Relaxed crystal structures

La12Ru2Ag5 (Immm), relaxed in r2SCAN:
{"group": "Immm", "cell": {"a": 10.793, "b": 9.815, "c": 10.827}, "sites": [["Ag", "2a", 0, 0, 0], ["La", "8n", 0.172, 0.2901, 0], ["La", "8m", 0.318, 0, 0.2062], ["La", "8l", 0, 0.1756, 0.273], ["Ru", "4j", 0.5, 0, 0.3565], ["Ag", "4h", 0, 0.3541, 0.5], ["Ag", "4f", 0.3737, 0.5, 0]]}

La12Pd2Ag5 (Immm), no spin, relaxed in r2SCAN:
{"group": "Immm", "cell": {"a": 10.682, "b": 10.076, "c": 10.923}, "sites": [["Ag", "2a", 0, 0, 0], ["La", "8n", 0.1792, 0.2826, 0], ["La", "8m", 0.3123, 0, 0.2013], ["La", "8l", 0, 0.177, 0.2789], ["Pd", "4j", 0.5, 0, 0.3751], ["Ag", "4h", 0, 0.3592, 0.5], ["Ag", "4f", 0.3712, 0.5, 0]]}

Ca3RuAg (Im-3), relaxed in r2SCAN:
{"group": "Im-3", "cell": {"a": 10.566}, "sites": [["Ag", "2a", 0, 0, 0], ["Ag", "6b", 0, 0.5, 0.5], ["Ru", "8c", 0.25, 0.25, 0.25], ["Ca", "24g", 0, 0.2875, 0.2077]]}

La13Mn2Ag4 (Immm), relaxed in r2SCAN:
{"group": "Immm", "cell": {"a": 11.022, "b": 10.638, "c": 10.542}, "sites": [["La", "2a", 0, 0, 0], ["La", "8n", 0.191, 0.2928, 0], ["La", "8m", 0.2936, 0, 0.1936], ["La", "8l", 0, 0.1925, 0.2813], ["Mn", "4j", 0.5, 0, 0.3798], ["Ag", "4h", 0, 0.3721, 0.5], ["Ag", "4f", 0.3765, 0.5, 0]]}

La13Mn2Cu2Ag2 (Immm), relaxed in r2SCAN:
{"group": "Immm", "cell": {"a": 11.185, "b": 10.57, "c": 10.188}, "sites": [["La", "2a", 0, 0, 0], ["La", "8n", 0.187, 0.295, 0], ["La", "8m", 0.294, 0, 0.1863], ["La", "8l", 0, 0.2057, 0.2949], ["Mn", "4j", 0.5, 0, 0.3744], ["Cu", "4h", 0, 0.3882, 0.5], ["Ag", "4f", 0.3771, 0.5, 0]]}

La12Mn2Ag3Zn2 (Immm), relaxed in r2SCAN:
{"group": "Immm", "cell": {"a": 11.153, "b": 9.754, "c": 10.548}, "sites": [["Ag", "2a", 0, 0, 0], ["La", "8n", 0.1937, 0.2682, 0], ["La", "8m", 0.3054, 0, 0.2101], ["La", "8l", 0, 0.189, 0.2694], ["Mn", "4j", 0.5, 0, 0.3871], ["Zn", "4h", 0, 0.3731, 0.5], ["Ag", "4f", 0.3756, 0.5, 0]]}

Y12Ru2Cu2Ag3 (Immm), relaxed in r2SCAN:
{"group": "Immm", "cell": {"a": 10.344, "b": 9.506, "c": 9.935}, "sites": [["Ag", "2a", 0, 0, 0], ["Y", "8n", 0.1798, 0.2885, 0], ["Y", "8m", 0.3053, 0, 0.1934], ["Y", "8l", 0, 0.1903, 0.2871], ["Ru", "4j", 0.5, 0, 0.3753], ["Cu", "4h", 0, 0.3742, 0.5], ["Ag", "4f", 0.3692, 0.5, 0]]}

La12Ru2Cu2Ag3 (Immm), relaxed in r2SCAN:
{"group": "Immm", "cell": {"a": 10.832, "b": 9.844, "c": 10.53}, "sites": [["Ag", "2a", 0, 0, 0], ["La", "8n", 0.168, 0.2933, 0], ["La", "8m", 0.3141, 0, 0.1975], ["La", "8l", 0, 0.1861, 0.2885], ["Ru", "4j", 0.5, 0, 0.3518], ["Cu", "4h", 0, 0.3743, 0.5], ["Ag", "4f", 0.371, 0.5, 0]]}

Y12Fe2Cu2Ag3 (Immm), relaxed in r2SCAN:
{"group": "Immm", "cell": {"a": 10.122, "b": 9.682, "c": 9.914}, "sites": [["Ag", "2a", 0, 0, 0], ["Y", "8n", 0.1809, 0.2799, 0], ["Y", "8m", 0.3062, 0, 0.1979], ["Y", "8l", 0, 0.1888, 0.2923], ["Fe", "4j", 0.5, 0, 0.3915], ["Cu", "4h", 0, 0.3762, 0.5], ["Ag", "4f", 0.3629, 0.5, 0]]}

Y12Os2Cu2Ag3 (Immm), relaxed in r2SCAN:
{"group": "Immm", "cell": {"a": 10.45, "b": 9.501, "c": 9.901}, "sites": [["Ag", "2a", 0, 0, 0], ["Y", "8n", 0.18, 0.2899, 0], ["Y", "8m", 0.3027, 0, 0.1913], ["Y", "8l", 0, 0.1938, 0.2863], ["Os", "4j", 0.5, 0, 0.3765], ["Cu", "4h", 0, 0.3749, 0.5], ["Ag", "4f", 0.3709, 0.5, 0]]}

La13Tc2Ag4 (Immm), no spin, relaxed in r2SCAN:
{"group": "Immm", "cell": {"a": 10.608, "b": 10.523, "c": 10.804}, "sites": [["La", "2a", 0, 0, 0], ["La", "8n", 0.1823, 0.2969, 0], ["La", "8m", 0.3202, 0, 0.2146], ["La", "8l", 0, 0.1829, 0.2769], ["Tc", "4j", 0.5, 0, 0.3588], ["Ag", "4h", 0, 0.3646, 0.5], ["Ag", "4f", 0.3747, 0.5, 0]]}

Y12Ru2Cu3Ag2 (Imm2), no spin, relaxed in r2SCAN:
{"group": "Imm2", "cell": {"a": 9.484, "b": 9.907, "c": 10.232}, "sites": [["Ag", "2a", 0, 0, 0], ["Y", "4c", 0.3014, 0, 0.1889], ["Y", "4c", 0.2874, 0, 0.8203], ["Y", "4d", 0, 0.1916, 0.3014], ["Y", "4d", 0, 0.1926, 0.6939], ["Y", "8e", 0.1887, 0.2877, -0.002], ["Ru", "4d", 0, 0.374, 0.4969], ["Cu", "4c", 0.1266, 0, 0.4973], ["Ag", "2b", 0, 0.5, 0.1285], ["Cu", "2b", 0, 0.5, 0.8792]]}

Gd12Ru2Cu3Ag2 (Imm2), relaxed in r2SCAN:
{"group": "Imm2", "cell": {"a": 9.528, "b": 9.949, "c": 10.431}, "sites": [["Ag", "2a", 0, 0, 0], ["Gd", "4c", 0.3153, 0, 0.1755], ["Gd", "4c", 0.3089, 0, 0.8372], ["Gd", "4d", 0, 0.1824, 0.2937], ["Gd", "4d", 0, 0.181, 0.7026], ["Gd", "8e", 0.1928, 0.29, -0.0038], ["Ru", "4d", 0, 0.3462, 0.4993], ["Cu", "4c", 0.1237, 0, 0.4965], ["Ag", "2b", 0, 0.5, 0.1229], ["Cu", "2b", 0, 0.5, 0.8799]]}
